Relaxed structures: amorphous Co54P24Fe22

A learned potential made each cell by melting and quenching, and DFT then relaxed it at 0 K.

A cell of the glass, with its volume free (54 Co, 22 Fe and 24 P atoms), relaxed in r2SCAN:
100
Lattice="10.3689 0 0 0 10.3689 0 0 0 10.3689" pbc="T T T"
P 2.965 8.323 0.099
Fe 2.691 5.28 0.182
Co 1.077 7.067 0.303
P 7.876 2.464 0.638
P 1.074 0.809 0.835
Co 7.035 0.416 0.94
P 4.666 0.549 0.999
Co 5.543 2.561 1.131
Fe 9.052 6.22 1.067
Co 8.216 8.544 1.123
Co 5.022 8.852 1.076
Co 7.054 4.438 1.329
Co 6.692 6.87 1.32
P 3.53 3.498 1.396
Co 4.765 5.298 1.533
Fe 2.728 9.964 1.484
Co 9.449 3.836 1.571
P 0.786 5.264 1.611
Co 1.386 3.008 1.707
Co 0.268 9.25 1.688
Co 9.42 1.32 1.879
Co 3.065 7.432 2.067
Co 3.471 1.615 2.598
P 5.147 7.395 2.716
P 8.848 9.741 2.783
Co 2.691 5.043 2.912
Co 6.708 9.192 2.948
Co 5.797 0.988 3.041
Co 7.574 2.925 3.095
Fe 0.684 7.067 3.069
Co 1.171 0.907 3.221
Fe 5.053 3.41 3.318
Fe 8.449 5.165 3.408
Co 8.412 7.486 3.432
P 1.991 9.065 3.365
P 9.918 2.54 3.585
Co 6.102 5.593 3.638
Co 4.211 9.452 3.636
Co 0.382 4.531 3.715
Co 8.338 0.874 4.209
Fe 2.23 2.895 4.175
Co 10.351 9.174 4.296
Fe 3.572 7.037 4.425
P 4.105 4.802 4.773
Co 5.972 7.858 4.754
P 6.503 1.99 4.865
P 1.659 5.901 4.858
Fe 4.152 1.234 4.964
Fe 9.924 6.812 5.274
Co 2.163 10.256 5.297
Fe 6.194 10.148 5.355
Fe 9.053 3.815 5.486
Co 6.509 4.023 5.523
Co 7.663 6.176 5.482
Co 8.26 8.894 5.462
Fe 0.095 1.435 5.557
Co 1.741 7.89 5.995
Co 5.294 6.055 6.073
Fe 4.114 8.873 6.111
Fe 1.011 4.173 6.219
P 2.199 2.054 6.303
Co 3.896 3.377 6.416
Co 8.242 0.885 6.563
Co 0.033 9.553 6.644
Co 2.926 5.708 6.7
Co 5.982 1.975 7.058
P 8.502 7.332 7.136
Co 6.389 8.09 7.156
Fe 3.836 0.715 7.367
P 7.663 3.377 7.436
Co 9.445 5.317 7.562
P 2.207 9.448 7.554
Fe 9.855 2.913 7.691
Fe 6.921 5.512 7.703
P 6.313 10.232 7.716
P 4.575 7.057 7.826
Co 1.411 1.089 8.045
P 1.262 5.731 8.146
Co 0.069 7.597 8.103
Co 8.397 9.275 8.11
P 9.729 0.662 8.166
Fe 2.081 3.454 8.426
Fe 4.365 4.964 8.532
Co 2.546 7.48 8.5
P 4.333 2.712 8.579
Co 4.478 9.097 8.75
Co 7.825 1.511 8.938
Co 6.286 3.437 9.269
Co 8.101 6.946 9.338
Co 5.421 1.024 9.395
Co 8.505 4.214 9.557
Co 1.294 9.437 9.631
Co 0.459 4.616 9.812
Fe 6.685 8.991 9.771
Fe 10.292 2.329 9.959
P 6.362 5.548 9.956
Co 4.553 6.836 10.084
P 9.767 8.305 10.059
Co 9.333 0.056 10.215
Co 3 1.828 10.239

A cell of the glass, with its volume free (54 Co, 22 Fe and 24 P atoms), relaxed in r2SCAN:
100
Lattice="10.3805 0 0 0 10.3805 0 0 0 10.3805" pbc="T T T"
Co 0.067 4.663 0.084
Fe 4.431 0.506 0.193
Co 1.392 8.358 0.211
Co 5.118 7.977 0.453
Co 1.895 0.336 0.606
Co 8.493 3.405 0.685
Fe 0.739 2.384 0.813
P 6.528 4.09 0.813
Co 6.713 1.705 0.949
P 3.29 9.046 1.072
Fe 8.515 5.888 1.265
Fe 3.072 6.769 1.251
P 7.864 10.217 1.442
Co 3.141 2.489 1.613
Co 0.257 6.82 1.725
Co 9.983 9.424 1.677
Co 7.413 8.094 1.813
P 3.843 4.684 1.865
Co 5.813 5.922 1.877
P 5.01 1.506 2.224
Fe 9.161 1.705 2.197
P 9.912 3.984 2.206
Fe 1.65 4.8 2.311
Co 5.53 3.489 2.698
Co 1.751 8.701 2.727
Fe 1.007 0.663 2.802
Fe 4.786 8.183 2.805
Co 6.109 10.156 2.803
Fe 3.479 0.043 2.869
Co 7.809 4.325 3.065
P 7.457 6.471 3.278
Co 3.519 6.273 3.558
Fe 9.352 7.7 3.64
Co 8.446 9.919 3.606
Co 7.279 1.8 3.684
P 2.622 1.97 3.734
P 1.316 6.757 3.748
Co 0.688 2.967 3.881
Co 3.537 3.934 3.977
Co 10.126 5.25 3.989
P 9.721 1.232 4.329
Co 4.832 1.694 4.526
Co 5.795 5.586 4.506
Co 6.832 8.185 4.509
Fe 0.348 9.397 4.62
P 6.565 3.519 4.769
P 6.727 0.08 4.998
Co 2.569 8.071 5.022
Co 4.738 9.619 4.96
P 4.72 7.475 5.082
Fe 2.566 0.158 5.238
Co 8.809 3.222 5.241
Co 2.075 5.216 5.333
Co 8.372 6.015 5.285
Co 2.594 2.786 5.798
Co 0.3 7.092 5.825
P 0.355 4.092 5.938
Co 8.659 0.398 6.012
Co 4.798 3.777 6.077
Co 8.748 8.396 6.139
Co 0.301 1.837 6.231
Co 6.7 1.955 6.41
Co 3.93 6.128 6.614
Fe 6.527 6.812 6.592
Fe 7.42 4.438 6.854
Co 3.901 8.749 7.035
Co 6.515 9.488 7.007
Fe 0.655 9.743 6.995
Co 4.319 0.976 7.069
P 2.084 7.53 7.053
P 2.134 1.248 7.322
Co 8.921 6.272 7.659
P 8.68 1.691 7.781
Fe 9.703 3.675 7.84
Fe 1.22 5.428 7.896
P 5.324 2.773 7.964
Fe 3.309 4.051 7.999
Co 5.556 5.049 8.158
P 7.796 8.044 8.21
Co 8.937 9.901 8.274
Fe 0.335 7.805 8.399
Co 5.377 7.51 8.462
Co 0.397 1.298 8.732
P 4.942 9.711 8.689
Fe 2.487 9.767 8.759
Co 6.36 0.98 8.885
Co 7.35 3.102 8.907
Co 3.117 6.874 8.957
P 1.144 3.358 9.071
Co 2.825 1.958 9.377
P 8.546 4.911 9.356
Fe 7.057 6.63 9.917
Co 6.919 9.295 9.885
P 0.071 9.865 9.853
Co 4.916 3.111 10.06
P 1.287 6.312 10.14
Co 8.737 1.068 10.186
Fe 4.754 5.595 10.164
Co 9.102 7.998 10.192
Co 2.626 4.426 10.355

A cell of the glass, with its volume free (54 Co, 22 Fe and 24 P atoms), relaxed in r2SCAN:
100
Lattice="10.3599 0 0 0 10.3599 0 0 0 10.3599" pbc="T T T"
Co 0.207 8.107 0.025
Fe 1.937 4.79 0.059
P 9.818 5.98 0.146
Co 8.944 1.872 0.201
Fe 5.948 2.633 0.332
Fe 2.214 9.614 0.311
Co 3.59 1.475 0.35
Co 7.991 4.44 0.584
Fe 6.513 8.961 0.657
Co 8.126 7.114 0.804
P 0.225 0.414 0.898
Co 8.778 9.613 0.852
Co 5.991 5.657 1.082
P 4.424 9.998 1.224
Fe 0.011 4.228 1.428
Co 2.133 7.276 1.397
Fe 4.584 7.732 1.449
Co 4.163 3.775 1.468
P 2.161 2.94 1.656
P 3.639 5.777 1.835
Co 7.147 1.087 2.034
P 8.592 2.917 2.11
Co 1.883 0.886 2.2
Co 0.563 9.054 2.277
Fe 10.33 6.658 2.417
P 6.595 7.362 2.413
Fe 4.583 1.419 2.547
Co 6.463 3.547 2.558
Co 3.054 9.204 2.809
Co 9.516 0.704 2.895
Fe 1.863 4.823 2.897
Co 7.949 5.627 2.864
Co 8.456 8.478 2.99
Fe 5.851 9.487 3.03
Co 0.42 2.682 3.219
Co 5.178 5.523 3.458
P 4.491 3.312 3.699
Co 3.059 6.871 3.694
P 7.685 0.137 3.991
Fe 8.118 2.899 4.243
Co 1.2 0.024 4.301
Co 2.687 2.081 4.253
Fe 9.725 4.693 4.252
P 0.475 8.256 4.314
Fe 5.995 1.581 4.541
P 4.554 8.318 4.451
Co 4.144 0.077 4.667
Co 6.556 7.262 4.653
Co 9.07 6.953 4.83
P 1.307 3.796 4.939
P 7.476 5.204 4.948
Co 1.183 6.225 4.96
Co 3.325 4.381 5.173
Co 9.208 9.522 5.186
Co 5.846 3.902 5.269
Fe 10.13 1.921 5.352
Fe 2.468 8.54 5.572
Co 6.436 9.547 5.628
Fe 4.377 6.342 5.763
Co 8.007 1.204 6.016
P 2.592 0.523 6.079
Co 4.232 2.075 6.454
Co 1.787 2.454 6.601
Fe 8.42 3.726 6.658
Co 0.146 8.003 6.668
Co 0.583 0.107 6.761
Co 0.379 4.468 6.797
P 6.007 0.914 6.902
P 1.954 6.816 6.921
Co 7.935 7.823 6.856
Fe 6.476 5.693 7.029
P 9.338 6.112 6.967
P 4.588 4.271 7.103
P 5.761 7.921 7.065
Co 4.29 9.811 7.123
P 8.816 9.827 7.356
Co 6.289 3.015 7.548
Co 2.76 5.095 7.811
Co 10.011 2.114 7.931
Co 3.863 7.387 7.903
Co 2.011 9.063 8.179
Co 7.842 1.299 8.364
Co 6.588 9.532 8.35
Fe 2.616 0.995 8.528
P 1.607 3.422 8.496
Co 0.514 6.254 8.598
Co 8.188 5.844 8.821
Co 5.092 1.14 8.888
P 7.83 3.441 8.998
Co 3.949 3.293 9.143
Co 8.528 8.292 9.142
Fe 10.318 10.289 9.061
Fe 9.975 4.015 9.312
Co 5.897 4.714 9.321
Co 6.175 7.197 9.313
Fe 4.336 9.123 9.434
P 2.233 7.337 9.576
Co 4.009 6.042 9.996
P 7.091 0.553 10.206
Co 1.169 2.116 10.223

A cell of the glass, with its volume free (54 Co, 22 Fe and 24 P atoms), relaxed in r2SCAN:
100
Lattice="10.3718 0 0 0 10.3718 0 0 0 10.3718" pbc="T T T"
Co 3.375 2.815 0.324
Co 8.261 5.429 0.405
P 5.269 8.599 0.479
Co 9.821 0.025 0.825
Co 1.932 0.772 0.766
P 7.222 3.126 0.847
Fe 0.885 3.075 0.977
Co 7.133 0.778 1.09
Co 0.262 5.493 1.146
Co 4.358 5.073 1.293
P 2.345 6.414 1.302
Fe 6.492 6.918 1.286
Co 9.496 7.731 1.266
Fe 4.424 0.345 1.466
Fe 1.714 8.818 1.636
Co 9.124 3.649 1.869
Fe 5.351 2.565 1.974
Co 3.922 7.669 2.105
Co 2.329 4.311 2.269
P 3.119 2.235 2.401
Co 8.114 9.219 2.369
Co 6.715 4.543 2.539
Co 5.886 9.12 2.511
P 8.784 0.888 2.665
Co 0.346 1.749 2.808
Fe 8.702 5.792 2.766
Co 2.381 0.311 3.118
P 5.243 6.156 3.053
Fe 0.749 6.92 3.052
Co 0.145 9.631 3.172
Co 6.791 0.879 3.471
Fe 0.396 4.471 3.708
P 9.13 7.853 3.701
P 4.206 9.576 3.732
Co 4.363 4.174 3.753
Fe 2.794 6.07 3.85
Co 7.004 7.388 3.846
Co 2.306 8.534 4.057
Co 4.468 1.392 4.187
P 6.195 2.936 4.203
Fe 8.489 3.338 4.184
Co 2.23 2.584 4.317
Co 4.651 7.51 4.72
P 0.158 2.485 4.885
Co 8.394 9.654 4.852
Fe 6.452 5.254 4.976
Co 6.044 9.548 5.065
Co 8.783 5.935 5.227
Co 0.279 8.185 5.223
Co 1.272 0.238 5.298
P 0.659 6.034 5.493
Co 2.29 4.486 5.717
Co 6.823 1.39 5.775
P 4.224 5.55 5.822
P 3.23 1.508 6.004
Co 4.79 3.257 5.967
Co 3.596 9.577 5.996
Co 2.457 7.176 6.114
Co 9.18 1.542 6.258
Co 6.953 7.465 6.283
Fe 7.569 3.715 6.463
Co 10.098 4.171 6.494
P 9.918 9.855 6.484
Co 1.321 2.249 6.721
Co 9.162 7.692 7.072
Co 4.624 7.372 7.226
P 5.543 9.275 7.211
Fe 7.754 9.756 7.257
Co 4.901 1.016 7.391
Fe 6.013 5.424 7.403
Co 1.095 8.774 7.63
P 5.79 3.02 7.835
Co 0.764 6.167 7.82
Fe 2.294 0.363 7.887
P 1.52 4.118 7.896
Co 3.338 5.361 7.854
Co 8.47 5.607 7.854
P 9.133 2.815 8.026
Co 7.381 1.484 8.237
Fe 3.413 2.805 8.188
P 2.754 7.449 8.347
Fe 10.035 0.657 8.496
Fe 6.96 7.833 8.85
Co 1.298 2.302 9.22
Co 7.358 3.805 9.156
Co 9.454 8.709 9.291
Fe 5.808 10.076 9.334
Co 4.779 4.34 9.417
Fe 10.034 4.354 9.394
P 3.729 0.879 9.54
P 9.688 6.618 9.526
P 6.367 5.778 9.686
P 8 10.209 9.695
P 1.032 9.634 9.793
Co 4.223 6.779 9.914
Co 3.248 9.155 9.917
Fe 5.605 2.08 9.951
Co 2.222 4.81 10.018
Co 1.302 7.426 9.979
Fe 9.16 2.14 10.269
